Relaxed structures: Fm-3m Ir(110) on Fm-3m NdSb(100)

6 cells of Ir(110) on 3 of NdSb(100), with [1-1-2] along [011]; the film is strained by +2.0% and −3.8% in the plane and +1.0% along its normal. The learned potential PET-MAD placed the film on the substrate, for up to three pairs of terminations. DFT then relaxed up to 6 Å on each side of the interface, with the rest of the substrate held and the rest of the film rigid, and the same atoms of each slab alone.

The interface (Ir54Nd12Sb12), relaxed in r2SCAN+rVV10:
78
Lattice="4.5158 0 0 0 13.5475 0 0 0 36" pbc="T T F"
Sb 4.513 0.017 6.526
Sb 4.513 4.532 6.526
Sb 4.513 9.048 6.526
Nd 2.258 2.276 6.681
Nd 2.258 6.792 6.681
Nd 2.258 11.307 6.681
Nd 0 0.011 9.84
Nd 0 4.527 9.84
Nd 0 9.043 9.84
Sb 2.254 2.27 9.857
Sb 2.254 6.786 9.857
Sb 2.254 11.302 9.857
Sb 4.515 9.028 12.936
Nd 2.271 6.757 13.023
Nd 2.243 11.299 13.021
Sb 4.494 0.004 13.096
Sb 0.02 4.506 13.1
Nd 2.258 2.255 13.155
Nd 4.509 9.011 16.042
Sb 2.29 6.89 16.305
Sb 2.218 11.13 16.297
Nd 0.064 13.334 16.349
Nd 4.45 4.689 16.362
Sb 2.262 2.232 16.557
Ir 3.722 7.792 18.543
Ir 0.804 10.203 18.544
Ir 3.71 1.169 18.611
Ir 0.813 3.278 18.61
Ir 2.251 5.584 18.576
Ir 2.273 12.412 18.577
Ir 1.491 1.059 19.923
Ir 3.032 3.387 19.922
Ir 0.006 5.576 19.873
Ir 1.48 7.899 19.872
Ir 3.046 10.095 19.872
Ir 0.001 12.417 19.874
Ir 2.256 5.63 21.245
Ir 3.76 7.883 21.243
Ir 0.765 10.109 21.244
Ir 2.268 12.363 21.246
Ir 3.758 1.102 21.287
Ir 0.765 3.343 21.285
Ir 0.002 5.615 22.639
Ir 1.505 7.866 22.64
Ir 3.019 10.126 22.64
Ir 0.006 12.378 22.638
Ir 1.506 1.086 22.652
Ir 3.018 3.36 22.651
Ir 3.767 1.094 24.011
Ir 0.757 3.352 24.011
Ir 2.262 5.609 24.011
Ir 3.767 7.867 24.011
Ir 0.757 10.125 24.011
Ir 2.262 12.383 24.011
Ir 1.509 1.092 25.335
Ir 3.014 3.35 25.335
Ir 0.004 5.608 25.335
Ir 1.509 7.866 25.335
Ir 3.014 10.124 25.335
Ir 0.004 12.382 25.335
Ir 3.768 1.094 26.724
Ir 0.757 3.352 26.724
Ir 2.262 5.609 26.724
Ir 3.768 7.868 26.724
Ir 0.757 10.125 26.724
Ir 2.262 12.383 26.724
Ir 1.511 1.091 28.126
Ir 3.016 3.349 28.126
Ir 0.005 5.607 28.126
Ir 1.511 7.865 28.126
Ir 3.016 10.123 28.126
Ir 0.005 12.381 28.126
Ir 3.769 1.087 29.349
Ir 0.759 3.345 29.349
Ir 2.264 5.603 29.349
Ir 3.769 7.861 29.349
Ir 0.759 10.119 29.349
Ir 2.264 12.377 29.349

The strained slab of Fm-3m Ir(110) alone (Ir54), relaxed in r2SCAN+rVV10:
54
Lattice="4.5158 0 0 0 13.5475 0 0 0 24" pbc="T T F"
Ir 3.769 1.086 6.654
Ir 0.759 3.345 6.654
Ir 2.264 5.602 6.654
Ir 3.769 7.859 6.654
Ir 0.759 10.118 6.654
Ir 2.264 12.376 6.654
Ir 1.511 1.085 7.874
Ir 3.016 3.343 7.874
Ir 0.005 5.601 7.874
Ir 1.511 7.859 7.874
Ir 3.016 10.117 7.874
Ir 0.005 12.375 7.874
Ir 3.768 1.085 9.283
Ir 0.758 3.344 9.284
Ir 2.263 5.601 9.284
Ir 3.768 7.859 9.284
Ir 0.758 10.117 9.283
Ir 2.263 12.375 9.283
Ir 1.51 1.087 10.662
Ir 3.015 3.344 10.662
Ir 0.005 5.602 10.662
Ir 1.51 7.86 10.662
Ir 3.015 10.118 10.662
Ir 0.005 12.376 10.662
Ir 3.768 1.087 12.008
Ir 0.757 3.345 12.008
Ir 2.263 5.603 12.008
Ir 3.768 7.861 12.008
Ir 0.757 10.118 12.008
Ir 2.263 12.376 12.008
Ir 1.51 1.085 13.333
Ir 3.015 3.343 13.333
Ir 0.004 5.601 13.333
Ir 1.51 7.859 13.333
Ir 3.015 10.117 13.333
Ir 0.004 12.375 13.333
Ir 3.768 1.087 14.722
Ir 0.758 3.345 14.722
Ir 2.263 5.603 14.722
Ir 3.768 7.861 14.722
Ir 0.758 10.119 14.722
Ir 2.263 12.377 14.722
Ir 1.512 1.085 16.123
Ir 3.017 3.343 16.123
Ir 0.006 5.6 16.123
Ir 1.512 7.858 16.123
Ir 3.017 10.116 16.123
Ir 0.006 12.374 16.123
Ir 3.77 1.08 17.347
Ir 0.759 3.338 17.347
Ir 2.265 5.596 17.347
Ir 3.77 7.854 17.347
Ir 0.759 10.112 17.347
Ir 2.265 12.37 17.347
